Relaxed structures: P21/c SrNb2O6(010) on Fd-3m Bi2Sn2O7(110)

1 cell of SrNb2O6(010) on 1 of Bi2Sn2O7(110), with [100] along [1-10]; the film is strained by −2.3% and −3.6% in the plane and +3.2% along its normal. The learned potential PET-MAD placed the film on the substrate, for up to three pairs of terminations. DFT then relaxed up to 6 Å on each side of the interface, with the rest of the substrate held and the rest of the film rigid, and the same atoms of each slab alone.

The interface (20 Bi, 28 Nb, 154 O, 20 Sn and 14 Sr atoms), relaxed in r2SCAN+rVV10:
236
Lattice="7.5026 0 0 0 10.6103 0 0 0 53.76" pbc="T T F"
O 1.162 7.92 7.002
O 5.667 8.4 7.072
Bi 3.982 9.717 7.389
Sn 7.355 9.354 7.555
O 1.327 0.117 7.753
O 5.915 0.245 7.816
Bi 1.624 6.994 8.827
O 3.705 0.93 8.947
O 3.426 8.52 9.062
O 4.085 4.672 9.279
Sn 1.729 1.243 9.356
O 7.471 2.264 9.376
O 7.377 5.555 9.423
O 0.13 8.498 9.388
Sn 5.66 1.369 9.467
Bi 5.396 6.329 9.502
O 2.171 2.694 10.754
O 1.603 10.588 10.926
O 5.955 10.568 10.862
O 5.252 2.572 11.001
Bi 0.252 4.082 11.092
Sn 3.759 3.959 11.161
Bi 3.635 9.12 11.293
Sn 7.491 9.263 11.273
O 5.225 5.378 11.541
O 2.199 5.226 11.607
O 1.601 8.015 11.614
O 5.96 7.955 11.582
O 3.751 0 13.101
Bi 1.876 1.326 13.101
Bi 5.627 1.326 13.101
O 0 2.653 13.101
O 3.751 3.116 13.101
O 0 5.769 13.101
Sn 1.876 6.631 13.101
Sn 5.627 6.631 13.101
O 3.751 7.494 13.101
O 0 10.147 13.101
O 2.203 5.305 14.649
O 5.299 5.305 14.649
O 1.548 7.958 14.649
O 5.955 7.958 14.649
Bi 0 3.979 14.976
Sn 3.751 3.979 14.976
Sn 0 9.284 14.976
Bi 3.751 9.284 14.976
O 1.548 0 15.304
O 5.955 0 15.304
O 2.203 2.653 15.304
O 5.299 2.653 15.304
O 3.751 0.463 16.852
Sn 1.876 1.326 16.852
Sn 5.627 1.326 16.852
O 0 2.189 16.852
O 3.751 4.842 16.852
O 0 5.305 16.852
Bi 1.876 6.631 16.852
Bi 5.627 6.631 16.852
O 3.751 7.958 16.852
O 0 8.421 16.852
O 1.548 0 18.4
O 5.955 0 18.4
O 2.203 2.653 18.4
O 5.299 2.653 18.4
Bi 0 3.979 18.728
Sn 3.751 3.979 18.728
Sn 0 9.284 18.728
Bi 3.751 9.284 18.728
O 2.203 5.305 19.055
O 5.299 5.305 19.055
O 1.548 7.958 19.055
O 5.955 7.958 19.055
Bi 5.788 1.168 20.513
O 0.08 2.575 20.574
O 7.497 5.746 20.559
Sn 1.83 6.598 20.607
Sn 5.661 6.614 20.6
O 3.743 7.407 20.613
O 7.392 10.228 20.584
O 3.845 10.507 20.633
Bi 2.047 1.555 20.679
O 3.634 3.255 20.678
O 5.902 8.113 21.939
O 1.562 8.155 21.874
O 5.316 5.321 22.179
O 2.204 5.456 22.298
Bi 3.712 8.979 22.287
Sn 7.487 9.316 22.409
Sn 3.715 4.112 22.6
Bi 7.281 3.98 22.667
O 1.569 0.001 22.909
O 5.955 0.07 22.929
O 2.275 2.676 22.87
O 5.299 2.866 23.088
O 7.484 8.326 24.139
Sn 1.833 1.371 24.346
Sn 5.678 1.391 24.419
O 0.021 2.268 24.354
O 3.685 4.91 24.531
O 7.386 5.2 24.451
O 3.599 8.03 24.481
Bi 1.877 6.24 24.691
Bi 5.535 6.294 24.841
O 3.747 1.239 25.075
Sn 7.447 9.382 25.763
O 1.45 0.15 25.93
O 6.111 0.249 26.041
Bi 3.536 9.235 26.137
O 1.479 8.236 26.399
O 5.919 8.214 26.369
O 1.626 5.613 26.997
O 5.752 5.619 26.972
O 3.681 7.403 27.368
O 1.523 2.634 27.558
O 5.859 2.662 27.564
Sr 3.702 1.497 27.932
O 3.689 4.047 28.22
Nb 1.815 7.383 28.229
Nb 5.521 7.449 28.206
Nb 1.761 4.251 28.34
Nb 5.615 4.276 28.348
Sr 7.43 1.02 28.491
O 7.433 7.483 28.581
O 7.439 4.494 29.018
O 2.235 9.008 29.042
O 5.144 9.054 29.037
O 5.224 6.168 29.517
O 2.142 6.138 29.554
O 2.121 0.913 29.885
O 5.257 0.929 29.89
O 2.146 3.682 30.334
O 5.237 3.708 30.34
O 7.439 9.828 30.257
Nb 1.789 9.643 30.925
Nb 5.595 9.654 30.943
O 7.44 2.191 30.965
Sr 7.431 6.135 30.951
Nb 1.849 2.138 31.33
Nb 5.528 2.155 31.327
Sr 3.688 5.467 31.375
O 3.692 9.574 31.352
O 1.407 8.072 31.883
O 5.966 8.077 31.894
O 3.69 2.041 31.998
O 1.534 0.279 32.352
O 5.846 0.286 32.36
O 1.533 5.578 32.785
O 5.846 5.583 32.779
O 5.95 2.77 33.244
O 3.676 7.29 33.156
O 1.436 2.766 33.257
Sr 3.687 0.246 33.804
Nb 1.804 7.457 33.827
Nb 5.473 7.456 33.817
O 3.704 4.298 33.86
Sr 7.444 0.951 34.219
Nb 1.827 4.343 34.201
Nb 5.661 4.352 34.21
O 7.426 7.502 34.163
O 2.194 9.038 34.767
O 5.179 9.037 34.778
O 7.454 4.518 34.872
O 2.095 6.226 35.245
O 5.285 6.221 35.246
O 2.092 0.921 35.664
O 5.287 0.915 35.664
O 7.454 9.817 36.034
O 2.196 3.733 36.139
O 5.172 3.727 36.124
O 7.426 2.206 36.744
Sr 7.444 6.256 36.69
Nb 1.821 9.649 36.706
Nb 5.657 9.657 36.699
O 3.703 9.604 37.044
Nb 1.807 2.153 37.082
Nb 5.474 2.152 37.092
Sr 3.687 5.551 37.103
O 1.433 8.072 37.653
O 5.952 8.078 37.667
O 3.676 1.98 37.751
O 1.53 0.273 38.122
O 5.848 0.279 38.127
O 5.846 5.583 38.544
O 1.533 5.578 38.55
O 3.676 7.29 38.921
O 1.436 2.766 39.023
O 5.95 2.77 39.009
Sr 3.687 0.246 39.569
O 3.704 4.298 39.625
Nb 1.804 7.457 39.592
Nb 5.473 7.456 39.582
O 7.426 7.502 39.929
Sr 7.444 0.951 39.984
Nb 1.827 4.343 39.966
Nb 5.661 4.352 39.975
O 2.194 9.038 40.532
O 5.179 9.037 40.543
O 7.454 4.518 40.637
O 2.095 6.226 41.01
O 5.285 6.221 41.012
O 2.047 0.978 41.459
O 5.343 0.974 41.46
O 7.446 9.763 41.786
O 2.219 3.732 41.913
O 5.173 3.727 41.906
Nb 1.784 9.601 42.445
Nb 5.625 9.606 42.447
Sr 7.442 6.203 42.585
O 7.445 2.312 42.775
Sr 3.689 5.875 42.824
O 3.694 9.676 42.763
Nb 1.872 2.185 42.915
Nb 5.514 2.188 42.914
O 1.614 7.981 43.344
O 5.772 7.984 43.346
O 3.693 1.96 43.569
O 1.524 0.215 43.861
O 5.86 0.216 43.867
O 1.714 5.319 44.267
O 5.662 5.322 44.267
O 3.692 7.49 44.894
O 1.571 2.608 45.01
O 5.819 2.613 45.006
Sr 3.692 0.014 45.156
O 7.444 7.301 45.173
Nb 1.813 7.566 45.496
Nb 5.571 7.566 45.495
Sr 7.446 0.64 45.583
Nb 1.774 4.365 45.806
Nb 5.604 4.367 45.806
O 3.693 4.054 46.211
O 1.809 9.249 46.188
O 5.578 9.249 46.188
O 7.443 4.205 46.519
O 1.947 6.192 46.746
O 5.444 6.192 46.748

The strained slab of P21/c SrNb2O6(010) alone (28 Nb, 84 O and 14 Sr atoms), relaxed in r2SCAN+rVV10:
126
Lattice="7.5026 0 0 0 10.6103 0 0 0 33.6" pbc="T T F"
O 1.673 5.626 6.944
O 5.696 5.627 6.944
O 3.684 7.61 7.169
O 1.816 2.577 7.531
O 5.553 2.578 7.529
O 7.436 7.782 7.487
Nb 1.848 7.433 7.872
Nb 5.522 7.435 7.873
Sr 3.683 0.617 8.086
Nb 1.811 4.263 8.221
Nb 5.558 4.264 8.22
Sr 7.435 1.19 8.541
O 3.684 4.534 8.52
O 2.082 9.163 8.733
O 5.286 9.163 8.733
O 7.436 4.349 8.817
O 1.901 6.472 9.411
O 5.469 6.474 9.412
O 2.104 0.964 9.825
O 5.263 0.964 9.822
O 7.435 9.849 10.114
O 2.021 3.817 10.353
O 5.347 3.819 10.35
Nb 1.76 9.616 10.77
Nb 5.612 9.617 10.772
O 7.434 2.142 10.915
Sr 7.437 5.955 10.877
O 3.684 9.491 10.981
Sr 3.682 5.618 11.118
Nb 1.846 2.194 11.255
Nb 5.511 2.195 11.251
O 1.402 8.079 11.784
O 5.958 8.084 11.794
O 3.683 2.055 11.906
O 1.575 0.24 12.226
O 5.792 0.242 12.226
O 1.529 5.584 12.689
O 5.842 5.589 12.683
O 5.946 2.775 13.148
O 3.672 7.295 13.06
O 1.432 2.772 13.162
Sr 3.683 0.252 13.709
Nb 1.8 7.463 13.731
Nb 5.469 7.461 13.721
O 3.699 4.304 13.764
Sr 7.439 0.956 14.123
Nb 1.823 4.349 14.105
Nb 5.656 4.357 14.114
O 7.422 7.508 14.068
O 2.19 9.044 14.671
O 5.175 9.043 14.683
O 7.449 4.523 14.776
O 2.09 6.232 15.149
O 5.28 6.226 15.151
O 2.087 0.926 15.569
O 5.283 0.92 15.568
O 7.449 9.823 15.938
O 2.192 3.738 16.044
O 5.167 3.733 16.028
O 7.422 2.212 16.649
Sr 7.439 6.261 16.595
Nb 1.817 9.654 16.611
Nb 5.653 9.663 16.603
O 3.699 9.61 16.948
Nb 1.802 2.159 16.986
Nb 5.47 2.157 16.996
Sr 3.683 5.557 17.007
O 1.429 8.078 17.558
O 5.947 8.084 17.572
O 3.672 1.985 17.656
O 1.526 0.279 18.026
O 5.844 0.285 18.031
O 5.842 5.589 18.448
O 1.529 5.584 18.455
O 3.672 7.295 18.826
O 1.432 2.772 18.927
O 5.946 2.775 18.914
Sr 3.683 0.252 19.474
O 3.699 4.304 19.529
Nb 1.8 7.463 19.496
Nb 5.469 7.461 19.486
O 7.422 7.508 19.833
Sr 7.439 0.956 19.888
Nb 1.823 4.349 19.87
Nb 5.656 4.357 19.879
O 2.19 9.044 20.436
O 5.175 9.043 20.448
O 7.449 4.523 20.542
O 2.09 6.232 20.915
O 5.28 6.226 20.916
O 2.043 0.983 21.363
O 5.338 0.979 21.365
O 7.441 9.768 21.691
O 2.214 3.737 21.818
O 5.168 3.733 21.811
Nb 1.78 9.607 22.35
Nb 5.621 9.612 22.352
Sr 7.438 6.209 22.489
O 7.441 2.318 22.679
Sr 3.685 5.881 22.729
O 3.69 9.682 22.667
Nb 1.868 2.191 22.82
Nb 5.51 2.194 22.819
O 1.61 7.987 23.248
O 5.768 7.99 23.251
O 3.689 1.966 23.473
O 1.519 0.221 23.766
O 5.856 0.222 23.771
O 1.71 5.324 24.171
O 5.658 5.328 24.172
O 3.687 7.496 24.799
O 1.567 2.614 24.914
O 5.815 2.619 24.91
Sr 3.687 0.019 25.06
O 7.439 7.306 25.078
Nb 1.808 7.571 25.4
Nb 5.567 7.571 25.399
Sr 7.442 0.646 25.488
Nb 1.769 4.371 25.71
Nb 5.599 4.373 25.71
O 3.689 4.059 26.115
O 1.804 9.255 26.093
O 5.574 9.255 26.092
O 7.439 4.21 26.424
O 1.943 6.198 26.651
O 5.439 6.198 26.652
